Relaxed structures: P6422 TaSi2(10-10) on I4/mmm WSi2(001)

2 cells of TaSi2(10-10) on 6 of WSi2(001), with [0001] along [100]; the film is strained by +0.8% and −2.2% in the plane and +0.6% along its normal. The learned potential PET-MAD placed the film on the substrate, for up to three pairs of terminations. DFT then relaxed up to 6 Å on each side of the interface, with the rest of the substrate held and the rest of the film rigid, and the same atoms of each slab alone.

The interface (72 Si, 18 Ta and 18 W atoms), relaxed in r2SCAN+rVV10:
108
Lattice="6.4072 0 0 0 9.6108 0 0 0 38.4" pbc="T T F"
Si 1.607 1.6 7.573
Si 4.811 1.6 7.573
Si 1.607 4.804 7.573
Si 4.811 4.804 7.573
Si 1.607 8.007 7.573
Si 4.811 8.007 7.573
W 0.003 -0.001 8.85
W 3.206 -0.001 8.85
W 0.003 3.203 8.85
W 3.206 3.203 8.85
W 0.003 6.407 8.85
W 3.206 6.407 8.85
Si 1.605 1.6 10.1
Si 4.809 1.6 10.1
Si 1.605 4.804 10.1
Si 4.809 4.804 10.1
Si 1.605 8.007 10.1
Si 4.809 8.007 10.1
Si 0.001 -0.001 11.405
Si 3.205 -0.001 11.405
Si 0.001 3.203 11.405
Si 3.205 3.203 11.405
Si 0.001 6.406 11.405
Si 3.205 6.406 11.405
W 1.602 1.602 12.695
W 4.805 1.602 12.695
W 1.602 4.805 12.695
W 4.805 4.805 12.695
W 1.602 8.009 12.695
W 4.805 8.009 12.695
Si 0.011 0 14.008
Si 0 3.203 13.966
Si 3.203 3.202 13.989
Si 3.208 6.408 14.021
Si 6.397 6.407 14.006
Si 3.2 9.61 14.021
Si 1.643 1.593 15.341
Si 4.794 1.587 15.293
Si 1.612 4.817 15.29
Si 4.764 4.809 15.337
Si 1.63 7.997 15.325
Si 4.778 8.024 15.322
W 6.406 3.202 16.464
W 0.062 0.032 16.6
W 3.217 0.011 16.64
W 3.194 6.394 16.641
W 6.348 6.373 16.587
W 3.201 3.203 16.679
Si 4.867 1.663 17.825
Si 1.527 4.747 17.82
Si 1.46 7.933 17.809
Si 4.946 8.068 17.803
Si 1.312 1.802 18.123
Si 5.094 4.624 18.111
Ta 3.204 3.228 19.481
Ta 3.204 8.031 19.507
Si 0.972 9.323 19.817
Si 5.419 6.756 19.863
Si 5.28 1.9 20.091
Si 1.124 4.548 20.092
Si 3.189 0.769 20.591
Si 3.215 5.68 20.589
Ta 1.097 2.108 21.255
Ta 5.31 4.344 21.258
Ta 1.067 6.887 21.371
Ta 5.34 9.176 21.373
Si 3.204 3.224 22.209
Si 3.202 8.032 22.214
Si 5.359 2.052 22.761
Si 1.049 4.396 22.761
Si 5.332 6.876 22.771
Si 1.075 9.187 22.767
Ta 3.206 0.824 23.454
Ta 3.202 5.626 23.452
Si 1.069 2.095 24.061
Si 5.338 4.355 24.062
Si 1.065 6.907 24.067
Si 5.343 9.155 24.067
Si 3.203 3.225 24.753
Si 3.204 8.03 24.763
Ta 5.338 2.022 25.502
Ta 1.069 4.427 25.504
Ta 5.338 6.828 25.502
Ta 1.069 9.232 25.504
Si 3.206 0.821 26.269
Si 3.206 5.627 26.269
Si 1.085 1.976 26.894
Si 5.324 4.474 26.896
Si 1.085 6.782 26.894
Si 5.324 9.279 26.896
Ta 3.202 3.225 27.546
Ta 3.202 8.03 27.546
Si 5.344 1.94 28.173
Si 1.065 4.513 28.174
Si 5.344 6.745 28.173
Si 1.065 9.318 28.174
Si 3.202 0.818 29.009
Si 3.202 5.624 29.009
Ta 1.052 2.089 29.6
Ta 5.358 4.365 29.602
Ta 1.052 6.895 29.6
Ta 5.358 9.17 29.602
Si 3.206 3.224 30.353
Si 3.206 8.03 30.353
Si 5.122 1.836 30.793
Si 1.298 4.622 30.797
Si 5.122 6.641 30.793
Si 1.298 9.428 30.797

The strained slab of P6422 TaSi2(10-10) alone (36 Si and 18 Ta atoms), relaxed in r2SCAN+rVV10:
54
Lattice="6.4072 0 0 0 9.6108 0 0 0 25.6" pbc="T T F"
Ta 3.202 3.209 7.147
Ta 3.202 8.014 7.147
Si 5.41 2.159 7.457
Si 0.995 4.262 7.457
Si 5.411 6.965 7.457
Si 0.994 9.067 7.457
Si 3.202 0.806 8.13
Si 3.202 5.611 8.13
Ta 1.079 1.994 8.945
Ta 5.325 4.426 8.945
Ta 1.079 6.8 8.945
Ta 5.325 9.231 8.945
Si 3.203 3.209 9.769
Si 3.203 8.015 9.769
Si 5.325 2.071 10.317
Si 1.079 4.348 10.317
Si 5.325 6.877 10.317
Si 1.08 9.154 10.317
Ta 3.202 0.806 11.034
Ta 3.202 5.612 11.034
Si 1.055 2.075 11.65
Si 5.35 4.342 11.65
Si 1.055 6.881 11.65
Si 5.35 9.147 11.65
Si 3.203 3.209 12.347
Si 3.203 8.014 12.347
Ta 5.337 2.006 13.09
Ta 1.068 4.41 13.092
Ta 5.337 6.812 13.09
Ta 1.068 9.216 13.092
Si 3.205 0.805 13.857
Si 3.205 5.611 13.857
Si 1.084 1.96 14.482
Si 5.323 4.457 14.484
Si 1.084 6.766 14.482
Si 5.323 9.263 14.484
Ta 3.201 3.208 15.134
Ta 3.201 8.014 15.134
Si 5.343 1.923 15.761
Si 1.064 4.497 15.762
Si 5.343 6.729 15.761
Si 1.064 9.302 15.762
Si 3.201 0.802 16.597
Si 3.201 5.608 16.597
Ta 1.051 2.073 17.188
Ta 5.357 4.348 17.19
Ta 1.051 6.878 17.188
Ta 5.357 9.154 17.19
Si 3.205 3.208 17.941
Si 3.205 8.013 17.941
Si 5.121 1.819 18.381
Si 1.297 4.606 18.385
Si 5.121 6.625 18.381
Si 1.297 9.411 18.385

The interface (72 Si, 18 Ta and 18 W atoms), relaxed in r2SCAN+rVV10:
108
Lattice="6.4072 0 0 0 9.6108 0 0 0 38.4" pbc="T T F"
Si 1.607 1.6 7.585
Si 4.811 1.6 7.585
Si 1.607 4.804 7.585
Si 4.811 4.804 7.585
Si 1.607 8.007 7.585
Si 4.811 8.007 7.585
W 0.003 -0.001 8.862
W 3.206 -0.001 8.862
W 0.003 3.203 8.862
W 3.206 3.203 8.862
W 0.003 6.407 8.862
W 3.206 6.407 8.862
Si 1.605 1.6 10.112
Si 4.809 1.6 10.112
Si 1.605 4.804 10.112
Si 4.809 4.804 10.112
Si 1.605 8.007 10.112
Si 4.809 8.007 10.112
Si 0.001 -0.001 11.417
Si 3.205 -0.001 11.417
Si 0.001 3.203 11.417
Si 3.205 3.203 11.417
Si 0.001 6.406 11.417
Si 3.205 6.406 11.417
W 1.602 1.602 12.707
W 4.805 1.602 12.707
W 1.602 4.805 12.707
W 4.805 4.805 12.707
W 1.602 8.009 12.707
W 4.805 8.009 12.707
Si 0 3.219 13.99
Si 3.196 3.221 13.99
Si 3.219 6.414 14.024
Si 6.397 6.413 14.03
Si 0.005 9.595 13.994
Si 3.192 9.595 14.005
Si 4.787 1.59 15.247
Si 1.577 1.61 15.293
Si 1.605 4.873 15.33
Si 4.811 4.817 15.355
Si 1.595 7.957 15.361
Si 4.806 8.007 15.353
W 3.159 3.196 16.511
W 0.024 0.001 16.604
W 3.143 0.003 16.588
W 0.028 3.259 16.619
W 3.284 6.409 16.678
W 6.382 6.404 16.66
Si 4.773 1.639 17.654
Si 1.681 4.861 17.93
Si 1.608 1.65 17.96
Si 1.634 7.872 17.951
Si 4.696 8.318 18.003
Si 4.639 4.375 18.061
Si 0.215 9.306 19.148
Si 0.183 3.295 19.155
Si 4.657 6.403 19.324
Si 2.764 0.098 19.569
Si 4.652 1.674 19.88
Si 2.659 5.217 20.143
Ta 4.849 4.066 20.846
Ta 0.469 6.354 20.754
Ta 4.812 8.751 20.809
Ta 0.665 1.49 20.877
Si 2.664 7.552 21.55
Si 2.758 2.731 21.581
Si 0.596 3.892 22.192
Si 4.819 6.459 22.244
Si 0.588 8.69 22.165
Si 4.881 1.602 22.317
Ta 2.713 0.348 22.933
Ta 2.699 5.144 22.915
Si 0.558 6.415 23.512
Si 0.594 1.612 23.585
Si 4.852 3.907 23.561
Si 4.85 8.695 23.551
Si 2.72 2.76 24.199
Si 2.706 7.555 24.178
Ta 4.846 1.55 24.97
Ta 0.577 3.954 24.971
Ta 4.846 6.355 24.97
Ta 0.577 8.759 24.971
Si 2.714 0.35 25.729
Si 2.714 5.156 25.729
Si 0.568 1.489 26.378
Si 4.854 4.014 26.379
Si 0.568 6.295 26.378
Si 4.854 8.82 26.379
Ta 2.71 2.752 26.998
Ta 2.71 7.557 26.998
Si 4.841 1.518 27.724
Si 0.581 3.986 27.724
Si 4.841 6.324 27.724
Si 0.581 8.791 27.724
Si 2.711 0.348 28.262
Si 2.711 5.154 28.262
Ta 0.598 1.535 29.085
Ta 4.826 3.97 29.091
Ta 0.598 6.34 29.085
Ta 4.826 8.776 29.091
Si 2.711 2.749 29.931
Si 2.711 7.555 29.931
Si 4.936 1.465 30.574
Si 0.507 4.035 30.567
Si 4.936 6.271 30.574
Si 0.507 8.841 30.567
Ta 2.722 0.346 30.86
Ta 2.722 5.151 30.86

The strained slab of P6422 TaSi2(10-10) alone (36 Si and 18 Ta atoms), relaxed in r2SCAN+rVV10:
54
Lattice="6.4072 0 0 0 9.6108 0 0 0 25.6" pbc="T T F"
Si 4.536 1.835 7.145
Si 0.745 3.903 7.146
Si 4.536 6.641 7.145
Si 0.745 8.709 7.146
Si 2.64 0.467 7.651
Si 2.64 5.273 7.651
Ta 0.471 1.606 8.362
Ta 4.809 4.132 8.362
Ta 0.472 6.412 8.362
Ta 4.809 8.938 8.362
Si 2.64 2.87 9.038
Si 2.64 7.675 9.038
Si 4.755 1.747 9.764
Si 0.526 3.992 9.764
Si 4.755 6.553 9.763
Si 0.526 8.797 9.764
Ta 2.64 0.468 10.457
Ta 2.64 5.273 10.457
Si 0.507 1.729 11.065
Si 4.774 4.013 11.065
Si 0.507 6.535 11.065
Si 4.774 8.818 11.065
Si 2.64 2.871 11.726
Si 2.64 7.676 11.726
Ta 4.775 1.669 12.501
Ta 0.506 4.073 12.502
Ta 4.775 6.474 12.501
Ta 0.506 8.879 12.502
Si 2.642 0.469 13.26
Si 2.642 5.275 13.26
Si 0.497 1.609 13.909
Si 4.783 4.134 13.91
Si 0.497 6.414 13.909
Si 4.783 8.939 13.91
Ta 2.639 2.871 14.529
Ta 2.639 7.677 14.529
Si 4.769 1.638 15.255
Si 0.509 4.105 15.255
Si 4.769 6.443 15.255
Si 0.509 8.91 15.255
Si 2.64 0.468 15.793
Si 2.64 5.273 15.793
Ta 0.526 1.654 16.616
Ta 4.754 4.09 16.622
Ta 0.526 6.46 16.616
Ta 4.754 8.895 16.622
Si 2.639 2.869 17.462
Si 2.639 7.674 17.462
Si 4.865 1.585 18.105
Si 0.436 4.155 18.098
Si 4.865 6.39 18.105
Si 0.436 8.96 18.098
Ta 2.651 0.465 18.391
Ta 2.651 5.271 18.391
